Relaxed point defects in Lu2TiO5 (Cmcm)

Each is one defect in a periodic cell, named by the atoms that it adds and removes. Nearby atoms may have rearranged, and its site needn't be the most stable one. Unless it was free, the lattice is the bulk crystal's, which may come from another functional.

One interstitial Ti atom (Lu20O50Ti11, charge +3, atomic moments summing to 0.9 μB), loosely relaxed in r2SCAN:
81
Lattice="0 0 -10.3109 0 10.754 0 10.0013 5.377 0" pbc="T T T"
Lu 9.987 6.966 -9.673
Lu 4.012 12.346 -9.672
Lu 6.024 6.883 -9.627
Lu 7.974 12.261 -9.627
Lu 2.002 6.846 -9.476
O 8.006 7.618 -9.386
O 5.993 12.994 -9.387
O 2.003 4.59 -9.26
O 4.029 7.584 -9.316
O 9.973 12.958 -9.314
O 5.985 4.825 -9.067
O 8.012 10.202 -9.066
O 9.985 15.617 -9.051
O 4.014 10.242 -9.049
O 1.999 1.338 -8.925
Ti 1.999 10.109 -8.861
O 0.041 2.956 -7.802
O 3.959 2.956 -7.8
Ti 5.921 3.517 -7.755
Ti 8.075 8.893 -7.756
Ti 1.997 3.503 -7.731
O 6.076 8.307 -7.731
O 2 8.468 -7.726
Ti 4.226 8.801 -7.676
O 7.925 13.684 -7.731
Ti 9.773 14.177 -7.676
O 1.997 4.878 -6.567
O 5.947 4.819 -6.43
O 4.069 10.189 -6.443
O 8.057 10.196 -6.432
O 9.934 15.568 -6.446
O 2.001 2.272 -6.119
O 4.056 7.57 -6.13
O 8.035 7.604 -6.116
O 9.944 12.945 -6.131
O 5.965 12.982 -6.116
Lu 0.019 1.508 -5.92
Lu 2.001 6.949 -5.939
Lu 7.935 12.236 -5.851
Lu 3.983 12.26 -5.918
Lu 6.062 6.859 -5.849
Lu 1.998 3.833 -4.563
Lu 5.995 3.816 -4.485
O 2 8.51 -4.459
Lu 8.005 9.195 -4.487
Lu 4.017 9.221 -4.445
Lu 9.985 14.598 -4.449
O 0.007 3.149 -4.245
O 3.991 3.148 -4.245
O 6.006 8.431 -4.133
O 7.996 13.809 -4.133
O 2 5.891 -3.961
O 0.102 0.54 -3.94
O 6.194 5.859 -3.9
O 7.802 11.237 -3.902
O 3.896 11.294 -3.939
Ti 2.002 7.291 -2.768
O 1.999 2.462 -2.66
Ti 0.102 1.828 -2.635
Ti 6.328 7.174 -2.59
O 8.113 7.75 -2.582
Ti 3.896 12.581 -2.634
Ti 7.675 12.552 -2.591
O 5.888 13.125 -2.582
O 0.32 8.084 -2.526
O 3.682 8.083 -2.523
O 6.042 5.887 -1.275
O 9.983 5.923 -1.299
O 4.015 11.301 -1.297
O 7.968 11.266 -1.277
O 1.998 6.239 -1.202
Lu 2.001 4.123 -1.038
O 6.066 8.461 -1.015
O 7.936 13.839 -1.016
O 0.1 3.173 -0.929
O 3.9 3.173 -0.931
Lu 5.947 3.84 -0.714
Lu 4.094 9.231 -0.742
Lu 8.053 9.221 -0.714
Lu 9.908 14.607 -0.743
O 2 9.075 -0.126

One interstitial Ti atom (Lu20O50Ti11, charge +4), relaxed in HSE06:
81
Lattice="0 0 -10.3109 0 10.754 0 10.0013 5.377 0" pbc="T T T"
Lu 9.949 7.029 -9.695
Lu 4.035 12.405 -9.695
Lu 1.992 6.875 -9.55
Lu 6.006 6.898 -9.643
Lu 7.98 12.276 -9.643
O 7.968 7.658 -9.387
O 6.016 13.036 -9.388
O 1.991 2.052 -9.319
O 4.028 7.703 -9.31
O 9.958 13.079 -9.309
O 1.993 4.775 -9.126
O 5.942 4.849 -9.059
O 8.043 10.226 -9.059
O 0.18 10.342 -8.965
O 3.804 10.343 -8.966
Ti 1.993 9.948 -8.91
O -0.001 2.976 -7.77
O 3.985 2.974 -7.77
Ti 1.989 3.485 -7.772
Ti 5.839 3.553 -7.752
O 1.992 8.572 -7.765
Ti 8.143 8.93 -7.752
O 6.093 8.359 -7.727
O 7.892 13.735 -7.726
Ti 4.354 8.809 -7.612
Ti 9.631 14.185 -7.611
O 1.992 4.8 -6.508
O 5.906 4.812 -6.421
O 4.247 10.174 -6.411
O 8.079 10.189 -6.421
O 9.741 15.552 -6.411
O 1.992 2.187 -6.189
O 4.036 7.56 -6.233
O 9.95 12.937 -6.232
O 8.004 7.608 -6.122
O 5.982 12.986 -6.121
Lu 1.993 6.878 -5.959
Lu 9.983 6.877 -5.895
Lu 4.002 12.254 -5.896
Lu 6.059 6.836 -5.83
Lu 7.926 12.213 -5.829
Lu 1.993 3.8 -4.547
Lu 5.998 3.797 -4.477
O 1.993 8.458 -4.501
Lu 7.989 9.172 -4.478
Lu 0.002 9.215 -4.42
Lu 3.982 9.214 -4.42
O 3.988 3.103 -4.245
O 9.999 8.48 -4.244
O 5.966 8.396 -4.129
O 8.021 13.774 -4.128
O 1.994 5.877 -3.998
O 0.14 0.521 -3.914
O 6.215 5.839 -3.894
O 7.769 11.215 -3.895
O 3.841 11.275 -3.915
Ti 1.993 7.211 -2.76
Ti 0.106 1.824 -2.632
O 1.992 2.422 -2.607
Ti 6.348 7.151 -2.602
O 8.096 7.729 -2.602
Ti 7.639 12.527 -2.602
Ti 3.879 12.578 -2.633
O 5.89 13.106 -2.603
O 0.371 8.083 -2.5
O 3.615 8.083 -2.5
O 6.057 5.91 -1.272
O 9.932 5.937 -1.282
O 4.055 11.314 -1.283
O 7.931 11.287 -1.272
O 1.993 6.128 -1.228
O 0.028 3.185 -0.99
O 3.957 3.185 -0.99
O 6.043 8.47 -1.048
O 7.943 13.847 -1.048
Lu 1.992 3.981 -0.831
Lu 4.108 9.256 -0.784
Lu 9.878 14.633 -0.784
Lu 5.97 3.869 -0.728
Lu 8.017 9.244 -0.727
O 1.993 9.063 -0.168

One interstitial Ti atom (Lu20O50Ti11, charge +3, atomic moments summing to 0.9 μB), relaxed in HSE06:
81
Lattice="0 0 -10.3109 0 10.754 0 10.0013 5.377 0" pbc="T T T"
Lu 9.984 6.96 -9.665
Lu 4.017 12.34 -9.664
Lu 6.028 6.879 -9.633
Lu 7.971 12.256 -9.634
Lu 2.001 6.876 -9.483
O 8.006 7.624 -9.379
O 5.995 13 -9.379
O 4.041 7.592 -9.309
O 9.961 12.968 -9.308
O 2.001 4.589 -9.242
O 5.977 4.822 -9.063
O 8.02 10.199 -9.063
O 4.038 10.225 -9.035
O 9.962 15.6 -9.036
O 2 1.353 -8.918
Ti 1.999 10.129 -8.869
O 0.036 2.975 -7.795
O 3.964 2.975 -7.794
Ti 5.894 3.532 -7.757
Ti 8.099 8.909 -7.757
Ti 1.995 3.516 -7.727
O 6.076 8.333 -7.73
O 2.003 8.465 -7.739
Ti 4.267 8.816 -7.674
O 7.924 13.711 -7.729
Ti 9.73 14.192 -7.675
O 1.997 4.872 -6.567
O 5.932 4.813 -6.434
O 4.095 10.189 -6.444
O 8.068 10.19 -6.435
O 9.906 15.566 -6.445
O 2 2.269 -6.122
O 4.062 7.582 -6.147
O 8.028 7.613 -6.123
O 5.973 12.99 -6.123
O 9.939 12.96 -6.147
Lu 2 6.97 -5.963
Lu 0.009 1.511 -5.918
Lu 3.991 12.267 -5.918
Lu 6.06 6.856 -5.848
Lu 7.939 12.233 -5.848
Lu 1.999 3.833 -4.557
Lu 5.993 3.813 -4.48
O 2 8.508 -4.465
Lu 8.007 9.192 -4.48
Lu 4.014 9.22 -4.443
Lu 9.989 14.598 -4.444
O 0.009 3.142 -4.238
O 3.99 3.141 -4.237
O 6.004 8.419 -4.124
O 7.998 13.798 -4.124
O 2.002 5.897 -3.972
O 0.103 0.544 -3.933
O 6.203 5.858 -3.898
O 7.796 11.236 -3.899
O 3.896 11.298 -3.932
Ti 2 7.273 -2.777
O 2 2.448 -2.651
Ti 0.112 1.815 -2.631
Ti 6.346 7.159 -2.591
O 8.117 7.73 -2.581
Ti 7.657 12.538 -2.592
Ti 3.89 12.569 -2.631
O 5.885 13.108 -2.581
O 0.336 8.077 -2.531
O 3.662 8.078 -2.53
O 6.056 5.885 -1.282
O 9.999 5.927 -1.299
O 4.002 11.304 -1.298
O 7.952 11.264 -1.283
O 2 6.227 -1.214
Lu 1.999 4.116 -1.024
O 6.063 8.45 -1.03
O 7.939 13.829 -1.029
O 0.097 3.165 -0.93
O 3.901 3.166 -0.932
Lu 5.95 3.838 -0.716
Lu 4.089 9.229 -0.748
Lu 8.05 9.217 -0.718
Lu 9.914 14.606 -0.749
O 2 9.064 -0.128

One interstitial Ti atom (Lu20O50Ti11, charge +2, atomic moments summing to 1.8 μB), loosely relaxed in HSE06:
81
Lattice="0 0 -10.3109 0 10.754 0 10.0013 5.377 0" pbc="T T T"
Lu 1.965 6.941 -9.639
Lu 6.02 6.939 -9.639
Lu 9.968 6.917 -9.629
Lu 3.99 12.27 -9.628
Lu 8.02 12.301 -9.624
O 6.002 13.011 -9.369
O 9.995 13.017 -9.377
O 1.98 2.262 -9.323
O 3.994 7.52 -9.284
O 8.001 7.642 -9.336
O 3.958 10.185 -9.063
O 7.937 10.235 -9.055
O 9.972 15.607 -9.052
O 2.293 4.863 -8.992
O 5.634 4.878 -9.037
O 3.999 2.969 -7.736
O 0.017 3.052 -7.736
Ti 1.814 3.388 -7.736
Ti 6.074 3.355 -7.736
Ti 4.012 4.96 -7.736
O 1.978 8.366 -7.735
O 5.987 8.386 -7.735
Ti 3.909 8.91 -7.736
Ti 7.819 8.954 -7.736
O 8.036 13.726 -7.736
Ti 9.995 14.312 -7.736
O 2.293 4.863 -6.48
O 5.633 4.878 -6.435
O 3.958 10.184 -6.408
O 7.936 10.236 -6.417
O 9.972 15.607 -6.419
O 3.994 7.52 -6.187
O 1.98 2.261 -6.149
O 8 7.642 -6.135
O 6.002 13.012 -6.103
O 9.995 13.017 -6.095
Lu 1.965 6.941 -5.833
Lu 6.02 6.938 -5.833
Lu 9.968 6.917 -5.843
Lu 3.99 12.27 -5.845
Lu 8.02 12.301 -5.848
Lu 2.011 3.87 -4.436
Lu 5.975 3.863 -4.429
Lu 4.001 9.215 -4.426
Lu 8.009 9.254 -4.445
Lu 9.99 14.618 -4.435
O 3.984 3.105 -4.226
O 0.007 3.16 -4.24
O 1.997 8.512 -4.217
O 6.003 8.508 -4.208
O 7.978 13.913 -4.223
O 0.042 0.568 -3.883
O 1.993 5.922 -3.891
O 6.126 5.923 -3.889
O 4.031 11.282 -3.887
O 8.052 11.317 -3.881
Ti 0.105 1.876 -2.581
O 1.975 2.476 -2.581
Ti 2.099 7.236 -2.58
Ti 6.168 7.227 -2.58
O 3.955 7.786 -2.581
O 8.007 7.827 -2.581
Ti 4.096 12.604 -2.581
Ti 8.113 12.629 -2.581
O 5.943 13.209 -2.581
O 9.964 13.21 -2.581
O 0.042 0.569 -1.279
O 1.993 5.922 -1.271
O 6.125 5.923 -1.273
O 4.031 11.282 -1.275
O 8.05 11.317 -1.281
O 6.003 8.509 -0.954
O 3.984 3.105 -0.935
O 0.007 3.16 -0.922
O 1.997 8.512 -0.944
O 7.978 13.913 -0.937
Lu 2.01 3.87 -0.725
Lu 5.975 3.862 -0.733
Lu 4.001 9.215 -0.735
Lu 8.009 9.253 -0.716
Lu 9.99 14.618 -0.726

One Lu vacancy (Lu19O50Ti10, charge -3), loosely relaxed in r2SCAN:
79
Lattice="0 0 -10.3109 0 10.754 0 10.0013 5.377 0" pbc="T T T"
Lu 1.998 6.923 -9.603
Lu 6.049 6.916 -9.577
Lu 3.951 12.297 -9.576
Lu 8.002 12.301 -9.604
O -0.001 7.576 -9.39
O 4.014 7.598 -9.425
O 5.986 12.977 -9.426
O 2.002 2.332 -9.281
O 7.996 7.708 -9.282
O 5.991 4.831 -9.04
O 1.864 4.887 -9.038
O 0 10.166 -8.99
O 4.009 10.209 -9.04
O 8.127 10.263 -9.038
Ti 1.852 3.497 -7.781
Ti 8.139 8.874 -7.781
Ti 9.998 14.28 -7.778
O 4.13 2.885 -7.715
Ti 5.978 3.489 -7.726
O 2.018 8.263 -7.73
O 5.87 8.262 -7.717
Ti 4.018 8.866 -7.728
O 7.981 13.64 -7.73
O 9.997 8.608 -7.55
O 2.155 4.835 -6.406
O 6.017 4.828 -6.411
O 3.984 10.205 -6.412
O 7.841 10.213 -6.405
O 9.997 15.528 -6.387
O 2.011 2.208 -6.15
O 7.986 7.584 -6.149
Lu -0.001 1.49 -5.976
O 3.981 7.608 -6.03
O 10 12.936 -6.028
O 6.017 12.984 -6.029
Lu 1.99 6.882 -5.862
Lu 5.985 6.904 -5.872
Lu 4.012 12.281 -5.871
Lu 8.009 12.259 -5.862
Lu 1.987 3.835 -4.476
Lu 8.008 9.213 -4.477
Lu 6.007 3.829 -4.428
Lu 0 9.226 -4.422
Lu 3.993 9.207 -4.43
O 9.998 8.512 -4.349
O 4 3.132 -4.23
O 1.994 8.516 -4.185
O 5.998 8.509 -4.23
O 8.006 13.893 -4.185
O 0.002 0.573 -4.021
O 1.962 5.903 -3.869
O 5.971 5.907 -3.886
O 4.024 11.284 -3.884
O 8.035 11.28 -3.868
O 2.054 2.378 -2.611
Ti 6.052 7.239 -2.57
Ti 9.999 7.232 -2.586
O 3.991 7.837 -2.562
O 7.945 7.754 -2.613
Ti 3.948 12.617 -2.569
O 6.006 13.216 -2.562
Ti 1.983 7.225 -2.548
Ti 8.023 12.603 -2.548
O 10 13.159 -2.532
O -0.001 3.42 -1.389
O 9.996 5.928 -1.416
O 6.017 5.915 -1.253
O 3.981 11.291 -1.251
O 2.08 5.901 -1.249
O 7.922 11.278 -1.249
O 3.968 3.149 -0.931
O 6.033 8.524 -0.933
O 1.982 8.551 -0.927
O 8.018 13.928 -0.927
Lu 5.987 3.834 -0.713
Lu 4.015 9.208 -0.711
Lu 1.921 3.784 -0.646
Lu 8.079 9.16 -0.646
Lu 10 14.728 -0.637

One Lu vacancy (Lu19O50Ti10, charge -1), loosely relaxed in r2SCAN:
79
Lattice="0 0 -10.3109 0 10.754 0 10.0013 5.377 0" pbc="T T T"
Lu 6.065 6.904 -9.58
Lu 1.994 7.036 -9.639
Lu 3.917 12.347 -9.56
Lu 8.014 12.352 -9.642
O 6.001 12.984 -9.472
O 4.033 7.634 -9.417
O 10 13.196 -9.408
O 1.901 2.365 -9.212
O 8.094 7.646 -9.194
O 6.03 4.829 -9.054
O 1.943 5.006 -9.091
O 7.761 10.306 -9.091
O 9.179 4.961 -8.99
O 3.941 10.239 -9.047
O 0.669 10.392 -9.006
Ti 1.71 3.69 -7.775
Ti 7.824 9.023 -7.767
O 4.165 2.907 -7.738
Ti 5.972 3.485 -7.738
O 2.03 8.295 -7.709
O 5.941 8.344 -7.734
Ti 3.968 8.911 -7.736
O 9.889 8.968 -7.727
O 7.988 13.585 -7.703
Ti 9.953 14.263 -7.681
Lu 9.86 6.753 -7.588
O 1.8 2.224 -6.361
O 6.049 4.814 -6.417
O 2.099 4.922 -6.395
O 3.951 10.231 -6.427
O 7.764 10.253 -6.365
O 9.94 15.67 -6.378
O 8.123 7.543 -6.311
O 4.044 7.613 -6.06
O 0.001 7.703 -6.107
O 5.978 12.955 -6.002
Lu 6.069 6.887 -5.898
Lu 3.888 12.335 -5.938
Lu 2.022 6.968 -5.849
Lu 7.987 12.301 -5.822
Lu 1.93 3.821 -4.559
Lu 8.081 9.132 -4.536
Lu 4.047 9.236 -4.457
Lu 5.977 3.803 -4.438
Lu 0.01 9.405 -4.356
O 3.918 3.16 -4.311
O 6.064 8.506 -4.263
O 1.994 8.592 -4.234
O 8.043 13.899 -4.169
O 0.013 2.967 -4.143
O 1.978 5.916 -3.89
O 6.069 5.905 -3.903
O 8.229 11.227 -3.885
O 3.978 11.316 -3.92
O 0.034 0.116 -2.569
Ti 0.133 2 -2.584
O 2.018 2.42 -2.589
Ti 2.111 7.242 -2.586
Ti 6.128 7.229 -2.585
O 0.065 7.822 -2.567
O 4.011 7.839 -2.59
O 7.979 7.784 -2.581
Ti 4.039 12.616 -2.589
Ti 8.285 12.563 -2.575
O 5.878 13.216 -2.589
O 6.071 5.923 -1.256
O 2.046 5.955 -1.271
O 4.002 11.325 -1.252
O 8.242 11.256 -1.25
O 0.018 3.03 -1.067
O 1.993 8.623 -0.972
O 8.039 13.917 -1.02
O 3.937 3.178 -0.887
O 6.059 8.523 -0.917
Lu 0.002 9.434 -0.766
Lu 5.985 3.823 -0.737
Lu 4.044 9.252 -0.715
Lu 1.946 3.848 -0.621
Lu 8.082 9.149 -0.626

One Lu vacancy (Lu19O50Ti10, charge -2, atomic moments summing to 0.9 μB), loosely relaxed in r2SCAN:
79
Lattice="0 0 -10.3109 0 10.754 0 10.0013 5.377 0" pbc="T T T"
Lu 1.988 6.923 -9.6
Lu 6.022 6.902 -9.576
Lu 3.962 12.299 -9.565
Lu 7.995 12.28 -9.605
O 4.001 7.602 -9.401
O 5.997 12.974 -9.431
O 9.991 12.977 -9.406
O 2.011 2.342 -9.266
O 7.971 7.686 -9.278
O 5.972 4.823 -9.045
O 1.774 4.891 -9.044
O 4.006 10.21 -9.041
O 8.047 10.246 -9.019
O 9.98 15.549 -9.038
Ti 1.77 3.505 -7.782
Ti 8.03 8.858 -7.77
Ti 9.976 14.3 -7.788
O 4.145 2.879 -7.714
Ti 5.971 3.486 -7.728
O 2 8.287 -7.739
O 5.903 8.276 -7.709
Ti 4.009 8.874 -7.729
O 7.993 13.642 -7.737
O 9.943 8.568 -7.522
O 6.016 4.826 -6.409
O 2.121 4.856 -6.43
O 3.969 10.215 -6.416
O 7.805 10.21 -6.4
O 9.98 15.552 -6.38
O 1.994 2.224 -6.141
O 7.97 7.579 -6.099
Lu 9.984 6.885 -5.981
O 3.975 7.622 -6.05
O 6.024 12.985 -6.024
O 9.993 12.958 -6.026
Lu 1.984 6.9 -5.873
Lu 5.968 6.893 -5.86
Lu 4.008 12.294 -5.879
Lu 8.005 12.25 -5.865
Lu 2.03 3.865 -4.51
Lu 7.966 9.215 -4.478
Lu 6.017 3.832 -4.431
Lu 3.981 9.226 -4.441
Lu 9.995 14.573 -4.426
O 0.002 3.14 -4.305
O 4.005 3.147 -4.242
O 1.992 8.519 -4.182
O 5.973 8.517 -4.221
O 8.003 13.872 -4.154
O 0 0.549 -3.942
O 2.016 5.911 -3.883
O 6.005 5.91 -3.879
O 4.032 11.298 -3.888
O 8.09 11.267 -3.879
Ti 0.123 2.055 -2.66
O 2.013 2.459 -2.63
Ti 2.097 7.216 -2.551
Ti 6.101 7.246 -2.569
O 3.981 7.822 -2.56
O 7.943 7.828 -2.614
Ti 4.078 12.623 -2.569
O 5.939 13.192 -2.56
O 0.005 7.741 -2.54
Ti 8.157 12.576 -2.55
O 0.037 0.401 -1.759
O 6.06 5.916 -1.252
O 3.992 11.3 -1.253
O 2.108 5.893 -1.248
O 9.995 8.632 -1.227
O 8.014 11.252 -1.246
O 8.01 13.901 -0.953
O 3.965 3.149 -0.918
O 1.983 8.535 -0.93
O 6.012 8.521 -0.926
Lu 5.99 3.832 -0.712
Lu 4.005 9.221 -0.702
Lu 9.994 14.668 -0.66
Lu 1.943 3.798 -0.628
Lu 8.046 9.148 -0.624

One Lu vacancy (Lu19O50Ti10, charge +1), loosely relaxed in r2SCAN:
79
Lattice="0 0 -10.3109 0 10.754 0 10.0013 5.377 0" pbc="T T T"
Lu 1.945 7.063 -9.656
Lu 5.981 6.824 -9.603
Lu 3.992 12.333 -9.597
Lu 8.07 12.283 -9.644
O 6.076 12.931 -9.472
O 3.99 7.597 -9.396
O 9.988 13.352 -9.426
O 2.062 2.472 -9.275
O 9.418 5.089 -9.161
O 8.178 7.237 -9.175
O 5.931 4.775 -9.092
O 1.583 5.031 -9.142
O 7.924 10.146 -9.111
O 3.939 10.224 -9.08
O 9.458 6.5 -8.861
Ti 1.688 3.696 -7.871
O 6.007 8.299 -7.823
Ti 3.973 8.918 -7.767
O 4.226 2.874 -7.748
Ti 5.981 3.473 -7.746
O 1.957 8.378 -7.733
Ti 7.864 9 -7.676
O 8.057 13.583 -7.704
O 9.867 8.783 -7.615
Ti 9.917 14.208 -7.617
O 2.141 4.901 -6.469
O 4.022 10.228 -6.459
O 6.086 4.815 -6.437
Lu 9.97 6.967 -6.433
O 7.73 10.243 -6.379
O 1.97 2.274 -6.267
O 9.982 15.601 -6.342
O 4.019 7.641 -6.129
O 7.978 7.613 -6.137
O 0.012 7.653 -6.095
O 6.036 12.974 -6.012
Lu 2.038 6.934 -5.877
Lu 5.991 6.875 -5.897
Lu 3.994 12.321 -5.93
Lu 8.003 12.282 -5.809
Lu 2.013 3.809 -4.573
Lu 8.024 9.126 -4.458
Lu 4.033 9.247 -4.476
O 0.019 2.751 -4.382
Lu 6.023 3.825 -4.449
O 3.992 3.167 -4.272
Lu 0.04 9.291 -4.31
O 2.021 8.538 -4.241
O 6.02 8.517 -4.241
O 8.059 13.873 -4.185
O 1.977 5.895 -3.911
O 6.047 5.915 -3.915
O 8.232 11.212 -3.891
O 3.994 11.312 -3.936
Ti 0.154 1.964 -2.655
O 1.995 2.433 -2.653
O 0.048 0.105 -2.647
Ti 2.127 7.218 -2.598
Ti 6.088 7.212 -2.591
O 0.045 7.792 -2.57
O 4.037 7.814 -2.584
O 7.991 7.809 -2.618
Ti 4.119 12.604 -2.604
Ti 8.198 12.559 -2.586
O 5.994 13.136 -2.613
O 6.08 5.883 -1.285
O 2.119 5.959 -1.268
O 8.186 11.223 -1.268
O 4.053 11.301 -1.283
O 0.031 2.999 -1.126
O 3.976 3.151 -0.972
O 1.99 8.635 -0.982
O 8.053 13.872 -1.012
O 6.086 8.466 -0.863
Lu 9.983 14.799 -0.878
Lu 6.016 3.79 -0.752
Lu 1.959 3.84 -0.687
Lu 8.104 9.147 -0.723
Lu 4.063 9.231 -0.735

One Lu vacancy (Lu19O50Ti10, charge +3), loosely relaxed in r2SCAN:
79
Lattice="0 0 -10.3109 0 10.754 0 10.0013 5.377 0" pbc="T T T"
Lu 5.788 6.859 -9.688
Lu 1.892 6.952 -9.663
Lu 4.017 12.296 -9.623
Lu 7.992 12.299 -9.642
O 5.994 12.97 -9.394
O 9.94 13.201 -9.382
O 1.849 2.177 -9.257
O 3.89 7.651 -9.317
O 8.153 10.15 -9.199
O 2.004 4.841 -9.129
O 5.914 4.809 -9.108
O 3.957 10.237 -9.083
O 9.533 15.68 -9.108
O 9.716 6.262 -8.836
O 1.324 0.993 -8.732
O 6.682 7.952 -8.126
O 3.957 2.996 -7.798
Ti 5.852 3.543 -7.756
O 0.027 3.34 -7.665
Ti 1.971 3.719 -7.674
O 1.822 8.41 -7.734
Ti 3.566 9.017 -7.745
Ti 8.137 9.074 -7.692
O 7.962 13.656 -7.697
Ti 9.774 14.167 -7.587
O 5.944 4.872 -6.476
Lu 0.039 1.574 -6.4
O 2.066 4.968 -6.384
O 3.695 10.299 -6.428
O 7.744 10.289 -6.421
O 4.054 7.737 -6.295
O 9.882 15.576 -6.333
O 1.985 2.357 -6.129
O 8.1 7.68 -6.067
O 5.937 13.049 -6.088
O 9.959 12.98 -6.078
Lu 6.082 6.964 -6.04
Lu 3.947 12.344 -5.877
Lu 2.015 7.008 -5.826
Lu 7.916 12.319 -5.81
Lu 5.95 3.912 -4.472
Lu 8.004 9.176 -4.47
Lu 4.003 9.284 -4.479
Lu 1.956 3.843 -4.442
O 10 8.182 -4.298
O 5.989 8.564 -4.32
Lu 9.97 14.7 -4.297
O 3.944 3.194 -4.217
O 1.975 8.569 -4.23
O 7.971 13.93 -4.209
O 6.033 5.998 -4.025
O 1.977 5.944 -3.904
O 4.035 11.333 -3.919
O 8.141 11.276 -3.89
Ti 6.033 7.232 -2.67
O 7.934 7.843 -2.655
Ti 0.037 1.966 -2.609
O 1.928 2.457 -2.597
O 9.99 5.485 -2.604
Ti 2.056 7.253 -2.598
O 3.981 7.84 -2.608
Ti 4.065 12.635 -2.596
Ti 8.06 12.638 -2.618
O 5.934 13.205 -2.605
O 9.972 13.193 -2.596
O 6.002 5.893 -1.371
O 1.906 5.92 -1.292
O 4.015 11.312 -1.286
O 7.931 11.325 -1.305
O 9.911 8.39 -1.074
O 1.958 8.557 -0.954
O 7.992 13.908 -0.977
O 3.905 3.141 -0.902
O 6.012 8.487 -0.888
Lu 7.975 9.292 -0.869
Lu 9.96 14.724 -0.886
Lu 1.88 3.839 -0.763
Lu 5.962 3.831 -0.762
Lu 3.993 9.254 -0.749

One Lu vacancy (Lu19O50Ti10, atomic moments summing to 0.8 μB), loosely relaxed in r2SCAN:
79
Lattice="0 0 -10.3109 0 10.754 0 10.0013 5.377 0" pbc="T T T"
Lu 1.956 7.024 -9.652
Lu 5.998 6.929 -9.61
Lu 3.991 12.336 -9.602
Lu 8.034 12.372 -9.646
O 6.032 13.013 -9.452
O 3.973 7.644 -9.418
O 9.996 13.253 -9.433
O 2.072 2.43 -9.3
O 7.924 7.739 -9.304
O 6.005 4.849 -9.072
O 1.73 4.991 -9.11
O 3.964 10.24 -9.068
O 7.995 10.329 -9.067
O 0.001 10.292 -9.046
O 0.001 0.846 -8.772
Ti 1.773 3.639 -7.854
Ti 5.948 3.509 -7.751
Ti 4.038 8.909 -7.752
Ti 7.944 8.971 -7.829
O 4.161 2.937 -7.748
O 1.933 8.27 -7.705
O 5.902 8.357 -7.744
O 8.077 13.614 -7.699
O 9.93 8.761 -7.639
Ti 9.992 14.095 -7.564
Lu 9.977 6.907 -6.487
O 6.03 4.83 -6.429
O 2.158 4.858 -6.435
O 3.951 10.223 -6.44
O 7.767 10.212 -6.391
O 9.988 15.529 -6.314
O 1.97 2.228 -6.241
O 7.985 7.58 -6.199
O 3.996 7.628 -6.088
O 6.011 12.987 -6.057
O 0.002 7.557 -6.031
Lu 2.036 6.879 -5.857
Lu 5.989 6.894 -5.9
Lu 3.99 12.301 -5.93
Lu 7.968 12.237 -5.844
Lu 1.985 3.778 -4.56
Lu 6.008 3.834 -4.46
Lu 8.012 9.134 -4.525
Lu 4.002 9.232 -4.469
O 9.997 8.121 -4.384
O 3.976 3.151 -4.269
O 6.009 8.521 -4.255
Lu 0.008 9.259 -4.295
O 1.991 8.511 -4.224
O 8.023 13.868 -4.204
O 1.951 5.853 -3.894
O 6.037 5.916 -3.913
O 8.166 11.212 -3.884
O 4.013 11.306 -3.926
Ti 0.093 1.974 -2.656
O 1.974 2.415 -2.652
O 0.026 0.101 -2.626
Ti 2.11 7.193 -2.598
Ti 6.092 7.245 -2.599
O 0.002 7.77 -2.563
O 3.99 7.802 -2.607
O 7.982 7.792 -2.633
Ti 8.117 12.55 -2.589
Ti 4.092 12.619 -2.604
O 5.977 13.16 -2.603
O 2.084 5.931 -1.266
O 6.053 5.937 -1.279
O 4.002 11.32 -1.28
O 8.08 11.281 -1.256
O 9.997 8.476 -1.194
O 3.971 3.174 -0.984
O 6.019 8.546 -0.974
O 1.979 8.596 -1.007
O 8.027 13.954 -1.01
Lu -0.001 9.365 -0.905
Lu 1.947 3.819 -0.683
Lu 5.993 3.861 -0.746
Lu 4.013 9.25 -0.741
Lu 8.046 9.162 -0.658
